Relaxed structures from a DFT study of a Ge dangling bond (backed by three Ge) near the interface of SiO2 on Ge(001)

They can include metastable forms and reference structures, such as a clean host or a free molecule. Learned potentials proposed many of the starting structures, and made any amorphous part.

A reaction's end (Ge96H5O72Si30, net moment 1 μB), relaxed in r2SCAN:
203
Lattice="11.3532 0 0 0 11.3532 0 -0.0758 -0.4005 28.642" pbc="T T T"
O 11.331 5.684 0.366
O 5.636 11.206 0.375
Ge 9.821 10.107 0.649
Ge 6.933 6.861 0.797
Ge 10.267 4.367 0.892
Ge 3.643 3.685 1.047
Ge 6.69 1.106 1.052
Ge 1.999 1.842 1.104
Ge 1.131 6.784 1.141
Ge 4.506 10.036 1.061
Ge 8.428 5.463 2.158
Ge 11.168 8.569 2.156
Ge 0.052 2.732 2.303
Ge 5.656 8.328 2.321
Ge 8.435 11.27 2.282
Ge 5.458 2.723 2.364
Ge 2.705 5.462 2.427
Ge 2.851 11.288 2.373
Ge 9.814 7.016 3.586
Ge 1.325 9.834 3.647
Ge 9.894 1.323 3.665
Ge 7.02 4.109 3.66
Ge 4.188 6.933 3.712
Ge 7.093 9.77 3.725
Ge 4.22 1.266 3.882
Ge 1.319 4.111 3.883
Ge 8.451 2.714 5.094
Ge 5.633 5.535 5.118
Ge 11.217 5.613 5.114
Ge 2.741 8.389 5.075
Ge 8.475 8.357 5.139
Ge 11.293 11.241 5.105
Ge 2.771 2.689 5.243
Ge 5.664 11.175 5.181
Ge 9.829 4.166 6.531
Ge 1.334 6.986 6.535
Ge 7.029 6.959 6.547
Ge 4.165 9.777 6.536
Ge 9.892 9.8 6.537
Ge 1.327 1.274 6.589
Ge 7.07 1.283 6.556
Ge 4.22 4.133 6.577
Ge 11.265 2.74 7.941
Ge 5.59 8.363 7.942
Ge 5.633 2.699 7.977
Ge 2.767 5.556 7.95
Ge 8.43 5.553 7.984
Ge 11.297 8.399 7.981
Ge 2.761 11.205 7.971
Ge 8.472 11.211 7.961
Ge 7.01 9.79 9.349
Ge 4.192 1.272 9.38
Ge 9.872 1.309 9.355
Ge 1.355 4.125 9.375
Ge 7.032 4.127 9.407
Ge 4.186 6.961 9.379
Ge 9.869 6.967 9.397
Ge 1.347 9.816 9.413
Ge 11.275 -0.077 10.793
Ge 2.772 2.691 10.799
Ge 8.46 2.691 10.791
Ge 5.592 5.537 10.806
Ge 11.301 5.539 10.804
Ge 2.788 8.393 10.788
Ge 8.423 8.399 10.785
Ge 5.606 11.195 10.788
Ge 7.04 1.256 12.188
Ge 4.195 4.1 12.228
Ge 9.896 4.077 12.211
Ge 1.38 6.986 12.19
Ge 7.007 6.974 12.213
Ge 4.185 9.799 12.237
Ge 9.811 9.881 12.175
Ge 1.346 1.295 12.256
Ge 8.437 5.501 13.548
Ge 11.275 8.477 13.485
Ge 5.637 2.639 13.605
Ge 2.796 5.564 13.621
Ge 2.73 -0.17 13.666
Ge 8.411 -0.106 13.697
Ge 11.3 2.7 13.717
Ge 5.584 8.382 13.67
Ge 9.896 6.982 14.804
Ge 4.155 1.271 15.038
Ge 7.076 4.056 14.991
Ge 1.318 4.246 15.086
Ge 4.161 7.002 15.118
Ge 1.343 9.717 15.082
Ge 6.966 9.802 15.117
Ge 9.843 1.291 15.169
Ge 0.351 6.218 16.227
Ge 8.668 8.465 16.244
Ge 3.038 3.03 16.293
Ge 5.5 5.32 16.314
Ge 8.784 3.074 16.446
Ge 5.531 -0.105 16.515
Ge 2.247 7.902 16.488
Ge 11.003 10.891 16.468
H 9.864 4.139 16.615
O 9.918 9.555 16.829
O 4.223 4.221 16.873
O 6.613 1.021 17.348
O 2.452 2.354 17.842
O 6.501 5.67 17.763
O 10.801 6.043 17.767
O 8.245 7.702 17.772
O 4.649 10.43 17.857
O 8.363 2.71 18.144
O 0.033 -0.148 18.225
O 5.67 8.035 18.204
O 1.866 9.2 18.344
H 1.45 10.083 18.288
Si 6.951 7.059 18.468
Si 7.007 1.962 18.606
O 1.22 4.505 18.741
H 2.647 9.276 18.919
O 5.852 3.024 18.953
Si 5.219 9.381 18.956
Si 2.215 3.303 19.125
Si 0.097 5.58 19.169
O 8.945 10.731 19.278
Si 10.538 10.737 19.549
O 3.553 4.008 19.66
O 6.468 9.951 19.768
O 0.765 6.868 19.892
O 7.178 1.117 19.971
O 4.033 8.977 19.989
O 10.902 9.238 20.024
Si 5.063 3.779 20.119
O 10.355 4.887 20.118
O 7.325 6.982 20.064
Si 7.641 10.948 20.203
O 1.639 2.424 20.356
O 5.604 5.241 20.466
O 10.889 0.397 20.759
Si 0.453 8.172 20.794
O 9.546 2.605 21.237
Si 6.897 5.867 21.17
Si 9.562 4.22 21.347
O 8.047 4.749 21.319
O 1.831 8.892 21.285
Si 3.376 8.425 21.375
O 5.114 2.98 21.53
O 3.373 6.802 21.461
O 1.689 4.57 21.848
O 7.936 10.671 21.757
Si 10.471 1.449 21.907
Si 1.64 2.922 21.902
O 11.081 7.629 22.144
Si 2.697 5.708 22.468
O 0.386 2.186 22.578
O 4.16 9.103 22.611
O 10.31 4.599 22.738
O 6.497 6.389 22.662
O 2.906 2.453 22.773
Si 4.285 3.287 22.888
O 9.717 0.662 23.106
O 3.915 4.855 23.123
Si 8.221 0.067 23.163
O 7.207 1.305 23.376
O 4.873 0.163 23.539
O 1.824 6.593 23.506
Si 0.402 7.387 23.599
Si 4.346 10.039 23.925
O 5.147 2.745 24.119
Si 5.825 1.285 24.208
Si 9.934 5.142 24.209
O 8.354 5.38 24.163
Si 7.066 6.323 24.191
O 0.644 8.841 24.249
O 7.976 10.363 24.353
O 10.743 6.511 24.494
O 7.519 7.814 24.578
O 2.905 10.225 24.616
O 5.487 9.414 24.9
Si 7.086 9.26 25.132
Si 1.638 9.515 25.314
O 10.227 4.111 25.422
O 6.133 5.711 25.389
O 6.101 1.002 25.784
O 8.3 2.426 26.064
O 0.791 10.577 26.204
O 2.23 8.336 26.252
Si 9.204 3.667 26.599
H 9.638 7.955 26.623
O 7.496 9.321 26.706
Si 6.878 2.041 26.758
O 6.009 3.425 26.846
Si 6.535 4.964 26.795
O 8.166 4.894 26.943
Si 8.638 8.522 27.555
Si 2.443 8.35 27.848
Si 0.804 10.856 27.805
O 9.941 3.213 27.954
O 1.668 0.841 28.074
O 5.928 5.736 28.093
O 7.209 1.442 28.204
O 3.948 8.79 28.218
H 3.916 3.634 28.252
O 2.056 6.905 28.417
O 8.037 7.404 28.531
O 1.46 9.505 28.477
O 10.737 -0.328 28.556

A reaction's end (Ge96H5O72Si30, net moment 1 μB), relaxed in r2SCAN:
203
Lattice="11.3532 0 0 0 11.3532 0 -0.0758 -0.4005 28.642" pbc="T T T"
O 11.319 5.679 0.349
O 5.621 11.201 0.353
Ge 9.806 10.101 0.61
Ge 6.907 6.847 0.779
Ge 10.249 4.363 0.861
Ge 6.676 1.101 1.028
Ge 3.629 3.678 1.029
Ge 4.487 10.029 1.029
Ge 1.983 1.834 1.082
Ge 1.117 6.778 1.127
Ge 8.408 5.453 2.141
Ge 11.148 8.565 2.134
Ge 0.032 2.724 2.277
Ge 5.443 2.714 2.349
Ge 5.631 8.318 2.3
Ge 8.421 11.257 2.255
Ge 2.69 5.452 2.413
Ge 2.834 11.279 2.354
Ge 9.876 1.314 3.641
Ge 7.005 4.1 3.644
Ge 9.795 7.011 3.563
Ge 1.307 9.825 3.627
Ge 4.168 6.926 3.697
Ge 7.074 9.761 3.698
Ge 4.203 1.256 3.862
Ge 1.299 4.102 3.861
Ge 8.437 2.705 5.081
Ge 5.617 5.527 5.106
Ge 11.2 5.607 5.098
Ge 2.723 8.382 5.065
Ge 8.457 8.351 5.123
Ge 11.277 11.236 5.09
Ge 2.753 2.682 5.229
Ge 5.649 11.166 5.166
Ge 7.054 1.273 6.541
Ge 9.816 4.158 6.515
Ge 1.316 6.978 6.522
Ge 7.015 6.952 6.531
Ge 4.153 9.769 6.521
Ge 9.875 9.794 6.519
Ge 1.313 1.266 6.574
Ge 4.203 4.125 6.562
Ge 11.253 2.735 7.935
Ge 2.753 5.55 7.946
Ge 5.579 8.358 7.938
Ge 5.618 2.689 7.971
Ge 8.419 5.546 7.974
Ge 11.278 8.392 7.976
Ge 2.748 11.196 7.964
Ge 8.456 11.204 7.957
Ge 9.861 1.302 9.344
Ge 6.997 9.784 9.348
Ge 4.178 1.261 9.372
Ge 1.343 4.119 9.369
Ge 7.021 4.12 9.392
Ge 4.177 6.955 9.37
Ge 9.847 6.964 9.391
Ge 1.334 9.807 9.402
Ge 11.261 -0.087 10.795
Ge 2.759 2.68 10.802
Ge 8.453 2.688 10.79
Ge 5.587 5.531 10.805
Ge 11.292 5.545 10.803
Ge 2.779 8.387 10.79
Ge 8.405 8.392 10.804
Ge 5.587 11.185 10.8
Ge 7.034 1.249 12.178
Ge 4.186 4.094 12.213
Ge 9.889 4.082 12.201
Ge 1.372 6.984 12.191
Ge 6.98 6.972 12.231
Ge 9.805 9.872 12.183
Ge 1.336 1.279 12.256
Ge 4.169 9.787 12.25
Ge 11.297 8.5 13.521
Ge 5.634 2.642 13.607
Ge 8.441 5.51 13.565
Ge 2.797 5.551 13.618
Ge 2.703 -0.191 13.696
Ge 8.396 -0.117 13.709
Ge 11.292 2.701 13.713
Ge 5.537 8.348 13.718
Ge 9.942 6.968 14.806
Ge 4.155 1.263 15.019
Ge 7.065 4.066 14.991
Ge 9.851 1.278 15.149
Ge 1.297 4.264 15.072
Ge 6.952 9.782 15.12
Ge 4.035 7.024 15.165
Ge 1.408 9.646 15.165
Ge 0.446 6.297 16.247
Ge 8.691 8.454 16.242
Ge 3.024 3.025 16.274
Ge 5.459 5.34 16.306
Ge 8.785 3.067 16.436
Ge 5.503 -0.121 16.52
Ge 11.044 10.895 16.479
H 9.854 4.144 16.61
Ge 2.339 7.961 16.806
O 9.901 9.592 16.8
O 4.236 4.178 16.871
O 6.59 0.988 17.363
O 6.474 5.687 17.74
O 10.82 6.024 17.736
O 2.425 2.336 17.81
O 8.278 7.663 17.756
O 4.556 10.395 17.782
O 8.359 2.683 18.119
O 5.707 8.096 18.084
O 11.288 -0.016 18.196
Si 6.934 7.087 18.426
Si 7.011 1.931 18.612
O 1.253 4.513 18.72
Si 5.146 9.376 18.907
O 5.879 3.006 18.975
Si 2.195 3.27 19.104
Si 0.111 5.572 19.141
O 8.932 10.605 19.32
Si 10.534 10.733 19.503
O 3.54 3.902 19.701
O 6.406 9.975 19.695
O 0.782 6.851 19.878
O 4.062 8.796 19.938
O 11.042 9.24 19.857
H 3.07 0.464 19.972
O 7.249 1.099 19.969
O 7.262 7.01 20.033
Si 5.066 3.739 20.133
O 10.364 4.873 20.082
Si 7.606 10.898 20.189
O 3.99 0.476 20.256
O 1.542 2.403 20.31
O 5.568 5.23 20.421
Si 0.479 8.18 20.745
O 10.85 0.353 20.762
Si 6.857 5.87 21.119
H 3.957 0.719 21.189
O 9.531 2.605 21.2
Si 9.542 4.22 21.297
O 8.034 4.773 21.252
Si 3.383 8.373 21.325
O 1.848 8.877 21.27
O 3.333 6.751 21.481
O 5.165 3.018 21.587
O 1.638 4.534 21.835
O 7.839 10.624 21.761
Si 10.427 1.431 21.88
Si 1.589 2.892 21.86
O 11.039 7.689 22.081
Si 2.627 5.68 22.472
O 0.354 2.148 22.564
O 6.45 6.366 22.622
O 4.165 9.065 22.568
O 2.898 2.401 22.662
O 10.274 4.599 22.7
Si 4.245 3.278 22.892
Si 8.156 0.049 23.14
O 9.645 0.661 23.071
O 3.821 4.821 23.169
O 7.143 1.289 23.371
O 4.825 0.135 23.525
O 1.721 6.564 23.483
Si 0.324 7.401 23.546
Si 4.322 9.99 23.884
O 5.052 2.703 24.148
O 8.286 5.327 24.123
Si 7.02 6.301 24.147
Si 5.768 1.26 24.21
Si 9.875 5.143 24.161
O 0.586 8.835 24.233
O 10.629 6.547 24.423
O 7.942 10.355 24.351
O 7.497 7.788 24.531
O 2.878 10.17 24.573
O 5.46 9.385 24.876
Si 7.061 9.229 25.1
Si 1.606 9.49 25.284
O 10.195 4.132 25.388
O 6.09 5.708 25.361
O 6.068 0.987 25.785
O 8.271 2.433 26.04
O 2.187 8.312 26.232
O 0.784 10.57 26.179
Si 9.174 3.68 26.563
H 9.611 7.9 26.609
Si 6.853 2.04 26.738
O 7.466 9.267 26.679
O 5.984 3.425 26.832
Si 6.503 4.966 26.764
O 8.135 4.904 26.914
Si 8.618 8.491 27.531
Si 2.422 8.343 27.823
Si 0.791 10.849 27.779
O 9.918 3.226 27.918
O 1.658 0.833 28.054
O 5.905 5.747 28.063
O 7.194 1.448 28.188
H 3.904 3.629 28.235
O 3.928 8.795 28.181
O 2.054 6.901 28.414
O 10.724 -0.331 28.529
O 1.44 9.497 28.457
O 8.029 7.409 28.558

A reaction's end (Ge96H5O72Si30, net moment 1 μB), relaxed in r2SCAN:
203
Lattice="11.3532 0 0 0 11.3532 0 -0.0758 -0.4005 28.642" pbc="T T T"
O 11.314 5.683 0.344
O 5.62 11.2 0.346
Ge 9.795 10.1 0.623
Ge 6.908 6.853 0.778
Ge 10.25 4.368 0.876
Ge 6.678 1.1 1.018
Ge 3.622 3.683 1.017
Ge 4.484 10.031 1.024
Ge 1.977 1.839 1.07
Ge 1.115 6.783 1.116
Ge 8.412 5.464 2.14
Ge 11.151 8.568 2.13
Ge 0.037 2.73 2.28
Ge 5.444 2.721 2.328
Ge 5.633 8.326 2.295
Ge 2.835 11.287 2.341
Ge 8.417 11.265 2.259
Ge 2.689 5.459 2.402
Ge 9.879 1.32 3.64
Ge 7.005 4.104 3.634
Ge 9.802 7.015 3.566
Ge 1.311 9.835 3.618
Ge 4.17 6.931 3.689
Ge 7.075 9.766 3.701
Ge 4.208 1.264 3.849
Ge 1.306 4.108 3.86
Ge 8.439 2.713 5.07
Ge 5.621 5.533 5.092
Ge 11.207 5.612 5.094
Ge 2.727 8.393 5.051
Ge 8.462 8.356 5.116
Ge 11.281 11.24 5.08
Ge 2.763 2.686 5.217
Ge 5.65 11.175 5.156
Ge 7.058 1.282 6.532
Ge 9.819 4.162 6.509
Ge 1.322 6.993 6.514
Ge 7.02 6.953 6.523
Ge 4.157 9.777 6.514
Ge 9.882 9.8 6.513
Ge 1.32 1.27 6.564
Ge 4.211 4.133 6.552
Ge 11.26 2.738 7.917
Ge 2.766 5.568 7.921
Ge 5.588 8.363 7.919
Ge 8.463 11.211 7.937
Ge 5.625 2.7 7.956
Ge 8.421 5.548 7.963
Ge 11.281 8.399 7.967
Ge 2.753 11.204 7.951
Ge 9.866 1.306 9.332
Ge 1.35 4.143 9.335
Ge 7.009 9.787 9.329
Ge 4.186 1.274 9.358
Ge 7.028 4.124 9.392
Ge 4.193 6.96 9.362
Ge 9.849 6.964 9.384
Ge 1.345 9.809 9.394
Ge 11.269 -0.083 10.771
Ge 2.77 2.72 10.755
Ge 8.459 2.687 10.774
Ge 5.599 5.539 10.801
Ge 11.296 5.539 10.778
Ge 2.793 8.388 10.771
Ge 8.407 8.393 10.788
Ge 5.607 11.192 10.763
Ge 7.044 1.241 12.167
Ge 1.329 1.339 12.189
Ge 4.195 4.102 12.21
Ge 9.89 4.087 12.189
Ge 1.386 6.971 12.166
Ge 6.988 6.979 12.243
Ge 4.179 9.811 12.218
Ge 9.817 9.868 12.167
Ge -0.021 8.488 13.482
Ge 2.719 -0.116 13.587
Ge 5.645 2.632 13.581
Ge 2.781 5.537 13.608
Ge 8.465 5.513 13.56
Ge 8.409 -0.13 13.685
Ge 11.271 2.681 13.688
Ge 5.545 8.394 13.706
Ge 9.959 7.001 14.808
Ge 4.162 1.255 15.001
Ge 7.112 4.02 14.96
Ge 1.415 9.768 15.037
Ge 9.871 1.225 15.148
Ge 1.309 4.189 15.059
Ge 4.123 6.956 15.138
Ge 6.985 9.781 15.135
Ge 3.043 2.992 16.278
Ge 5.532 5.276 16.284
Ge 0.339 6.115 16.262
Ge 8.715 8.459 16.266
Ge 8.792 3.004 16.422
Ge 5.498 -0.147 16.5
Ge 11.089 10.857 16.491
H 9.87 4.069 16.599
O 4.235 4.19 16.831
O 9.971 9.541 16.84
Ge 2.451 7.259 16.955
O 6.532 0.989 17.369
O 2.039 8.908 17.54
O 6.518 5.636 17.741
H 2.819 9.474 17.669
O 2.455 2.323 17.826
O 10.712 5.912 17.751
O 8.271 7.67 17.773
O 4.571 10.339 17.8
O 8.318 2.681 18.108
O 5.69 8.005 18.146
O -0.009 -0.019 18.19
H 3.03 6.499 18.156
Si 6.963 7.027 18.447
Si 6.968 1.942 18.603
O 1.129 4.403 18.758
Si 5.203 9.331 18.923
O 5.822 3.008 18.96
Si 2.193 3.253 19.119
Si 0.027 5.508 19.166
O 8.963 10.708 19.272
Si 10.57 10.743 19.491
O 3.515 4.031 19.596
O 6.474 9.966 19.647
O 0.722 6.823 19.819
O 10.976 9.226 19.868
O 7.184 1.105 19.964
O 7.313 6.942 20.048
O 4.101 8.89 19.994
Si 5.008 3.777 20.101
O 10.284 4.869 20.14
Si 7.642 10.928 20.162
O 1.693 2.359 20.371
O 5.562 5.233 20.452
Si 0.454 8.154 20.706
O 10.898 0.353 20.752
O 9.516 2.558 21.223
Si 6.862 5.838 21.159
O 1.83 8.858 21.2
O 7.985 4.693 21.327
Si 3.367 8.388 21.334
Si 9.504 4.171 21.357
O 5.015 2.974 21.508
O 3.338 6.763 21.451
O 7.885 10.62 21.722
O 1.665 4.528 21.829
Si 10.45 1.402 21.886
Si 1.624 2.88 21.909
O 11.058 7.651 22.062
Si 2.653 5.683 22.457
O 0.353 2.155 22.561
O 6.46 6.372 22.647
O 4.103 9.073 22.605
O 10.259 4.555 22.741
O 2.861 2.434 22.834
Si 4.239 3.276 22.898
Si 8.186 0.023 23.121
O 9.687 0.606 23.072
O 3.866 4.842 23.142
O 7.185 1.273 23.333
O 4.846 0.145 23.518
O 1.754 6.569 23.47
Si 0.352 7.398 23.531
Si 4.306 10.023 23.902
O 5.149 2.733 24.094
Si 5.81 1.264 24.175
Si 9.888 5.147 24.192
O 8.302 5.351 24.157
Si 7.018 6.3 24.18
O 0.616 8.843 24.195
O 7.935 10.33 24.321
O 10.664 6.545 24.418
O 7.473 7.787 24.576
O 2.871 10.228 24.604
O 5.444 9.398 24.884
Si 7.043 9.241 25.112
Si 1.598 9.509 25.279
O 10.21 4.153 25.43
O 6.086 5.689 25.381
O 6.098 0.988 25.751
O 8.286 2.438 26.036
O 2.183 8.326 26.219
O 0.746 10.564 26.175
Si 9.178 3.68 26.587
H 9.606 7.949 26.598
Si 6.868 2.029 26.728
O 7.462 9.315 26.685
O 5.987 3.404 26.838
Si 6.498 4.948 26.787
O 8.129 4.894 26.939
Si 8.606 8.515 27.529
Si 2.415 8.349 27.813
Si 0.772 10.85 27.775
O 9.911 3.212 27.942
O 1.638 0.836 28.042
O 5.893 5.718 28.088
O 7.209 1.419 28.169
H 3.89 3.637 28.222
O 3.921 8.795 28.176
O 2.041 6.904 28.394
O 1.433 9.502 28.448
O 10.71 -0.332 28.534
O 8.005 7.398 28.507

A reaction's end (Ge96H5O72Si30, net moment 1 μB), relaxed in r2SCAN:
203
Lattice="11.3532 0 0 0 11.3532 0 -0.0758 -0.4005 28.642" pbc="T T T"
O 11.303 5.698 0.369
O 5.616 11.218 0.355
Ge 9.814 10.106 0.649
Ge 6.905 6.855 0.78
Ge 10.248 4.378 0.907
Ge 6.681 1.108 1.034
Ge 3.622 3.691 1.027
Ge 4.487 10.045 1.038
Ge 1.976 1.846 1.078
Ge 1.113 6.79 1.139
Ge 8.4 5.47 2.156
Ge 11.154 8.575 2.156
Ge 0.037 2.734 2.294
Ge 5.441 2.728 2.34
Ge 5.63 8.331 2.298
Ge 8.415 11.268 2.27
Ge 2.685 5.462 2.417
Ge 2.83 11.296 2.353
Ge 9.871 1.33 3.649
Ge 6.994 4.114 3.649
Ge 9.789 7.027 3.576
Ge 1.308 9.846 3.637
Ge 4.163 6.943 3.695
Ge 7.065 9.773 3.706
Ge 4.198 1.276 3.859
Ge 1.3 4.114 3.872
Ge 8.428 2.721 5.079
Ge 5.607 5.545 5.102
Ge 11.194 5.618 5.097
Ge 2.72 8.399 5.064
Ge 8.446 8.368 5.124
Ge 11.269 11.252 5.09
Ge 2.752 2.696 5.229
Ge 5.639 11.183 5.16
Ge 7.044 1.291 6.536
Ge 9.804 4.176 6.515
Ge 1.308 6.995 6.516
Ge 7.002 6.97 6.529
Ge 4.142 9.79 6.521
Ge 9.859 9.816 6.516
Ge 1.302 1.284 6.571
Ge 4.194 4.146 6.559
Ge 11.238 2.749 7.924
Ge 2.743 5.569 7.935
Ge 5.565 8.376 7.927
Ge 8.441 11.226 7.949
Ge 5.61 2.712 7.955
Ge 8.402 5.566 7.965
Ge 11.259 8.409 7.951
Ge 2.733 11.217 7.955
Ge 9.839 1.328 9.341
Ge 6.98 9.802 9.337
Ge 4.17 1.287 9.355
Ge 1.325 4.141 9.351
Ge 7.004 4.141 9.386
Ge 4.163 6.976 9.364
Ge 9.834 6.986 9.376
Ge 1.305 9.823 9.376
Ge 5.573 -0.142 10.776
Ge 11.237 -0.075 10.766
Ge 2.75 2.711 10.772
Ge 8.429 2.719 10.778
Ge 5.57 5.552 10.796
Ge 11.268 5.558 10.777
Ge 2.737 8.404 10.752
Ge 8.391 8.413 10.78
Ge 1.322 1.306 12.195
Ge 7.019 1.268 12.165
Ge 4.165 4.115 12.211
Ge 9.876 4.105 12.193
Ge 1.355 6.986 12.166
Ge 6.981 6.99 12.216
Ge 4.119 9.813 12.196
Ge 9.771 9.9 12.168
Ge 11.245 8.476 13.461
Ge 2.685 -0.137 13.641
Ge 5.599 2.643 13.587
Ge 2.729 5.542 13.623
Ge 8.415 5.509 13.573
Ge 5.497 8.393 13.63
Ge 8.386 -0.067 13.702
Ge -0.035 2.739 13.657
Ge 9.842 7.051 14.823
Ge 4.095 1.307 15.025
Ge 7.06 4.025 14.983
Ge 1.291 9.744 15.044
Ge 6.824 9.865 15.036
Ge 9.893 1.341 15.103
Ge 1.201 4.315 15.098
Ge 4.157 6.941 15.094
Ge 8.527 8.592 16.173
Ge 2.972 3.092 16.285
Ge 5.512 5.296 16.317
Ge 8.812 3.083 16.401
Ge 2.291 7.915 16.358
Ge 10.978 10.941 16.447
Ge 5.453 -0.075 16.539
H 9.841 4.199 16.562
O 9.499 9.989 16.624
Ge 0.025 6.975 16.688
O 4.212 4.226 16.876
O 6.59 1.028 17.314
H 11.017 8.316 17.363
O 6.56 5.678 17.716
O 8.226 7.784 17.716
O 2.5 2.323 17.827
O 10.714 5.832 17.869
O 4.617 10.424 17.887
O 2.525 8.577 17.999
H 2.787 9.506 17.958
O 8.409 2.665 18.088
O 0.046 -0.142 18.162
O 5.639 7.993 18.194
Si 6.968 7.078 18.437
Si 7.05 1.939 18.575
O 1.3 4.457 18.746
O 5.924 3.021 18.948
Si 5.237 9.353 18.963
Si 2.277 3.247 19.134
Si 0.145 5.463 19.226
O 9.059 10.704 19.33
Si 10.657 10.722 19.523
O 6.601 9.929 19.57
O 3.615 3.946 19.674
O 7.24 1.085 19.926
O 0.799 6.805 19.855
O 11.055 9.206 19.91
O 7.386 6.958 20.02
Si 5.129 3.752 20.125
O 10.483 4.731 20.216
O 4.255 9.007 20.173
Si 7.706 10.914 20.159
O 1.691 2.372 20.36
O 5.665 5.221 20.447
Si 0.542 8.133 20.74
O 11.014 0.358 20.754
Si 6.962 5.85 21.141
O 1.908 8.85 21.236
O 9.548 2.515 21.297
O 8.113 4.731 21.306
Si 9.599 4.13 21.407
Si 3.445 8.391 21.409
O 5.187 2.964 21.541
O 3.421 6.76 21.467
O 7.888 10.624 21.732
Si 10.527 1.37 21.913
Si 1.683 2.875 21.904
O 1.731 4.524 21.854
O 11.139 7.622 22.09
Si 2.736 5.672 22.468
O 0.428 2.136 22.585
O 6.557 6.377 22.632
O 2.96 2.411 22.764
O 10.33 4.518 22.802
O 4.109 9.011 22.75
Si 4.332 3.256 22.889
Si 8.233 0.006 23.131
O 9.756 0.537 23.07
O 3.951 4.819 23.133
O 7.253 1.27 23.37
O 4.916 0.113 23.547
O 1.845 6.557 23.494
Si 0.441 7.384 23.556
Si 4.346 10.018 23.99
O 5.19 2.705 24.119
Si 5.87 1.246 24.2
Si 9.96 5.147 24.235
O 8.378 5.373 24.179
Si 7.079 6.301 24.177
O 0.697 8.845 24.192
O 7.972 10.318 24.334
O 10.757 6.534 24.453
O 7.502 7.788 24.598
O 2.921 10.275 24.7
O 5.485 9.407 24.978
Si 7.088 9.24 25.148
Si 1.633 9.52 25.309
O 6.132 5.67 25.358
O 10.257 4.161 25.485
O 6.145 0.978 25.78
O 8.317 2.447 26.06
O 2.196 8.323 26.246
O 0.742 10.553 26.196
Si 9.205 3.687 26.62
H 9.654 7.907 26.647
Si 6.899 2.035 26.75
O 7.532 9.314 26.712
Si 6.525 4.953 26.78
O 6.013 3.409 26.851
O 8.154 4.904 26.959
Si 8.655 8.499 27.563
Si 2.423 8.351 27.838
Si 0.779 10.852 27.793
O 9.917 3.21 27.981
O 1.647 0.839 28.05
O 5.908 5.746 28.064
O 7.231 1.437 28.198
H 3.895 3.651 28.235
O 3.928 8.799 28.197
O 2.047 6.908 28.422
O 1.441 9.506 28.471
O 10.724 -0.322 28.564
O 8.032 7.405 28.555
